Relaxed surfaces of KLaTa2O7 (P4122)

Miller indices refer to the conventional cell with roughly a = 7.5 Å, c = 10.6 Å. A slab's termination, or an adsorbate's site, needn't be the most stable one. Unless it was free, the lattice is the bulk crystal's, which may come from another functional.

A (110) slab (8 K, 8 La, 56 O and 16 Ta atoms), relaxed in PBEsol:
88
Lattice="10.6207 0 0 0 10.6483 0 0 0 26.2883" pbc="T T F"
O 6.397 4.728 7.727
O 4.307 2.616 7.975
O 1.406 10.438 8.042
O 6.64 0.24 8.063
O 3.728 8.07 8.063
O 9.321 -0.001 8.615
O 3.736 5.322 8.599
Ta 5.245 3.964 8.851
K 7.801 6.52 8.879
K 0.042 3.904 9.061
La 2.741 1.47 9.167
Ta 2.924 6.891 9.211
La 5.389 9.252 9.193
Ta 0.236 9.657 9.197
Ta 7.759 1.031 9.279
O 1.128 7.835 9.336
O 6.753 2.67 9.626
O 4.026 0 10.051
O 9.273 1.991 10.471
O 3.922 3.295 10.529
O 5.916 5.243 10.523
O 9.266 5.287 10.511
O 9.368 8.64 10.495
O 0.846 0.046 10.598
O 1.936 5.458 10.564
O 4.016 7.46 10.609
O 7.15 10.56 10.617
O 1.361 2.689 11.056
O 6.618 7.956 11.059
La 7.916 3.9 11.65
La 10.603 6.701 11.638
Ta 2.679 4.081 11.685
Ta 5.411 6.522 11.826
K 5.277 1.308 11.908
Ta 10.578 1.432 11.879
Ta 8.065 9.171 11.859
K 2.72 9.446 11.964
O 9.315 10.632 12.384
O 3.98 5.343 12.548
O 1.349 0.865 13.138
O 9.938 2.771 13.059
O 6.66 5.938 13.126
O 1.337 7.689 13.083
O 8.652 7.845 13.073
O 3.341 2.804 13.215
O 6.648 2.959 13.206
O 1.349 4.71 13.162
O 4.628 7.877 13.23
O 6.659 9.783 13.15
O 9.29 5.306 13.74
O 4.005 0.017 13.904
K 8.031 1.202 14.324
Ta 2.755 1.477 14.43
Ta 5.268 9.217 14.409
K 10.588 9.34 14.381
Ta 0.101 4.126 14.462
Ta 7.989 6.568 14.604
La 2.606 6.748 14.639
La 5.292 3.948 14.65
O 1.308 2.692 15.23
O 6.671 7.959 15.232
O 1.84 0.088 15.671
O 9.326 3.188 15.679
O 7.246 5.19 15.725
O 6.156 10.603 15.691
O 4.058 2.008 15.794
O 0.605 5.405 15.765
O 3.956 5.362 15.777
O 9.232 7.353 15.759
O 3.962 8.657 15.818
O 9.336 0 16.237
O 1.443 7.978 16.662
O 6.439 2.813 16.952
Ta 2.448 9.618 17.009
Ta 5.546 0.991 17.091
La 0.079 1.396 17.095
Ta 8.235 3.758 17.077
La 8.051 9.178 17.121
K 5.352 6.744 17.227
K 2.49 4.129 17.41
Ta 10.556 6.684 17.437
O 4.01 0.001 17.673
O 9.046 5.326 17.689
O 6.717 0.211 18.246
O 9.038 2.579 18.225
O 1.33 10.408 18.226
O 9.618 8.033 18.314
O 1.086 5.921 18.561

A (110) slab (8 K, 8 La, 56 O and 16 Ta atoms), relaxed in PBEsol:
88
Lattice="10.6207 0 0 0 10.6483 0 0 0 26.4278" pbc="T T F"
O 0.814 0.046 7.955
O 3.885 3.515 7.988
O 4.081 7.133 7.988
O 7.152 10.603 7.955
O 9.293 5.324 8.073
K 5.157 1.338 8.777
O 1.334 2.671 8.808
O 6.631 7.977 8.808
K 2.809 9.31 8.777
La 8.076 3.985 9.229
La 10.51 6.663 9.229
Ta 0.315 1.077 9.3
Ta 7.65 9.572 9.3
Ta 2.827 3.772 9.377
Ta 5.139 6.876 9.377
O 9.293 0 9.713
O 3.983 5.324 10.085
O 6.525 2.882 10.309
O 1.441 7.766 10.309
O 9.871 2.734 10.409
O 1.28 4.833 10.442
O 6.685 5.815 10.442
O 8.715 7.914 10.409
O 1.459 0.538 10.67
O 3.479 2.602 10.696
O 4.487 8.046 10.696
O 6.507 10.11 10.67
O 9.293 5.324 11.071
O 3.983 0 11.345
Ta 0.034 3.936 11.676
Ta 7.932 6.712 11.676
K 7.951 1.333 11.824
K 0.015 9.315 11.824
La 5.337 3.936 11.889
La 2.629 6.713 11.889
Ta 2.719 1.257 12.066
Ta 5.247 9.391 12.066
O 1.301 2.651 12.465
O 6.665 7.997 12.465
O 3.983 5.324 12.945
O 7.317 5.236 13.026
O 0.649 5.412 13.026
O 9.373 3.355 13.139
O 9.214 7.294 13.139
O 4.062 1.97 13.289
O 3.903 8.679 13.289
O 2.007 0.088 13.402
O 5.959 10.56 13.402
O 9.293 0 13.483
O 6.611 2.673 13.963
O 1.355 7.975 13.963
Ta 8.029 4.067 14.362
Ta 10.557 6.582 14.362
La 0.027 1.388 14.539
La 7.939 9.26 14.539
K 2.641 3.991 14.604
K 5.325 6.657 14.604
Ta 5.344 1.388 14.752
Ta 2.621 9.26 14.752
O 9.293 5.324 15.083
O 3.983 0 15.357
O 8.789 2.722 15.732
O 9.797 7.926 15.732
O 6.769 4.786 15.758
O 1.197 5.862 15.758
O 6.591 0.491 15.986
O 4.561 2.59 16.018
O 3.404 8.059 16.018
O 1.375 10.157 15.986
O 1.214 2.442 16.119
O 6.751 8.206 16.119
O 9.293 0 16.343
O 3.983 5.324 16.714
Ta 8.137 1.552 17.05
Ta 5.626 4.247 17.128
Ta 2.34 6.401 17.128
Ta 10.449 9.096 17.05
La 2.765 1.339 17.198
La 5.2 9.309 17.198
O 6.645 2.653 17.62
O 1.321 7.995 17.62
K 10.467 3.986 17.651
K 8.119 6.662 17.651
O 3.983 0 18.355
O 9.195 1.809 18.44
O 9.391 8.839 18.44
O 6.124 5.279 18.473
O 1.841 5.37 18.473

A (100) slab (8 K, 8 La, 56 O and 16 Ta atoms), relaxed in PBEsol with the first 40 atoms held:
88
Lattice="7.5295 0 0 0 10.6207 0 0 0 30.699" pbc="T T F"
La 1.779 0 12.113
Ta 5.632 0 12.113
Ta 1.898 5.31 12.113
La 5.75 5.31 12.113
O 3.328 6.638 12.55
O 4.202 9.293 12.55
O 0.464 6.583 12.603
O 7.065 9.348 12.603
O 2.058 1.328 13.82
O 5.472 3.983 13.82
O 5.652 7.309 13.891
O 1.877 8.622 13.891
O 5.543 0.657 14
O 1.986 4.653 14
Ta 0 7.966 13.997
Ta 3.765 7.966 13.98
K 0 2.655 14.075
La 3.765 2.655 14.098
O 0.528 6.638 15.349
O 7.001 9.293 15.349
O 3.275 6.693 15.413
O 4.255 9.238 15.413
K 1.803 0 15.878
Ta 5.649 0 15.878
Ta 1.881 5.31 15.878
K 5.727 5.31 15.878
O 4.255 1.383 16.342
O 3.275 3.928 16.342
O 7.001 1.328 16.406
O 0.528 3.983 16.406
K 0 7.966 17.68
La 3.765 7.966 17.657
Ta 0 2.655 17.758
Ta 3.765 2.655 17.775
O 1.986 5.967 17.755
O 5.543 9.964 17.755
O 1.877 1.998 17.864
O 5.652 3.312 17.864
O 5.472 6.638 17.935
O 2.058 9.293 17.935
O 1.873 6.109 7.343
O 6.862 9.682 7.559
K 1.778 0.035 8.029
K 5.602 5.106 7.99
O 4.136 9.29 8.167
Ta 5.542 10.451 8.498
O 3.411 3.954 8.743
Ta 1.869 5.016 8.719
O 4.267 1.421 8.755
O 0.297 3.983 8.758
O 6.937 1.382 8.894
K 0.002 7.939 9.712
Ta 3.794 2.574 10.169
Ta 7.457 2.58 10.186
O 1.978 6.147 10.239
O 5.393 6.481 10.184
La 3.78 8.05 10.183
O 1.863 2.056 10.268
O 1.995 9.36 10.329
O 5.685 9.82 10.301
O 5.622 3.306 10.403
O 0.471 4.115 11.549
O 4.183 1.283 11.641
O 3.292 4.008 11.615
O 7.058 1.285 11.654
O 4.147 1.327 19.198
O 7.111 1.299 19.181
O 0.418 4.011 19.181
O 3.383 3.983 19.198
La 1.768 0.066 19.667
Ta 5.685 0.154 19.742
Ta 1.844 5.157 19.741
La 5.762 5.245 19.667
O 3.372 6.618 19.966
O 4.158 9.313 19.967
O 0.445 6.454 20.403
O 7.084 9.477 20.405
Ta 3.765 7.965 21.123
O 5.417 0.811 21.424
O 2.039 1.282 21.445
La 3.764 2.656 21.44
O 5.489 4.03 21.445
O 2.112 4.5 21.424
O 5.532 7.444 21.558
Ta 0.001 7.965 21.576
O 1.997 8.488 21.558
K 0 2.657 22.135
O 0.001 7.961 23.315

A (101) slab (8 K, 8 La, 56 O and 16 Ta atoms), relaxed in PBEsol with the first 33 atoms held:
88
Lattice="7.5295 0 0 0 13.0189 0 0 0 27.9606" pbc="T T F"
O 1.877 9.146 11.756
Ta 3.765 3.241 12.039
Ta 0 9.743 12.05
Ta 0 3.231 12.052
La 1.779 6.487 12.051
Ta 5.632 6.487 12.051
Ta 3.765 9.733 12.064
Ta 1.881 12.996 12.051
K 5.727 12.996 12.051
O 1.877 3.828 12.346
O 0.528 1.366 12.388
O 7.065 7.808 12.387
O 3.275 1.374 12.472
O 4.202 7.823 12.462
O 5.652 10.218 12.516
O 4.255 3.45 13.944
O 7.001 3.532 13.924
O 5.543 5.931 13.971
O 3.328 9.989 13.998
O 0.464 10.065 13.987
O 1.986 12.447 13.962
O 2.058 6.583 14.211
O 5.472 12.889 14.498
La 3.765 1.115 15.038
K 0 1.101 15.057
K 1.803 4.31 15.122
Ta 5.649 4.31 15.122
Ta 1.898 10.819 15.122
La 5.75 10.819 15.122
K 0 7.518 15.187
La 3.765 7.505 15.206
O 5.472 8.749 15.747
O 2.058 2.036 16.033
K 7.21 12.032 7.143
O 5.764 8.618 7.609
O 1.916 11.02 7.677
O 2.186 3.609 7.914
O 0.423 1.363 8.017
O 5.469 4.016 8.144
O 4.943 0.14 8.356
K 0.058 5.337 8.407
K 1.618 8.681 8.46
La 5.782 2.06 8.994
Ta 1.677 2.23 9.041
La 3.719 5.083 9.005
La 3.274 11.784 8.966
Ta 5.635 8.623 9.372
O 2.094 6.444 9.721
O 5.572 6.849 10.009
O 4.117 9.553 10.008
O 2.075 0.559 10.139
O 3.42 2.906 10.119
O 0.386 3.095 10.081
O 7.143 9.458 10.072
O 5.674 2.721 11.562
O 4.188 5.161 11.592
O 3.281 11.577 11.606
O 7.059 5.183 11.719
O 0.521 11.597 11.677
O 5.66 2.597 16.15
O 1.959 9.024 16.149
O 0.462 11.489 16.136
O 3.346 11.591 16.104
O 4.332 5.098 16.191
O 7.131 5.099 16.211
O 4.223 0.833 17.69
O 5.652 11.403 17.725
O 3.271 7.178 17.759
O 7.034 0.823 18.032
Ta 5.631 2.146 17.971
O 1.867 4.635 18.033
Ta 7.498 5.289 18.037
Ta 1.926 8.674 17.989
La 1.91 1.98 18.199
O 0.627 7.103 18.198
Ta 3.794 11.853 18.348
O 1.88 12.566 18.315
O 0.524 9.868 18.39
Ta 7.512 11.833 18.405
O 7.097 3.398 18.534
Ta 3.733 5.355 18.509
O 4.236 3.337 18.601
O 5.731 5.748 18.557
O 3.243 9.907 18.554
K 5.67 8.613 18.687
O 4.134 12.289 19.993
O 7.245 11.889 20.113
O 3.4 5.714 20.17
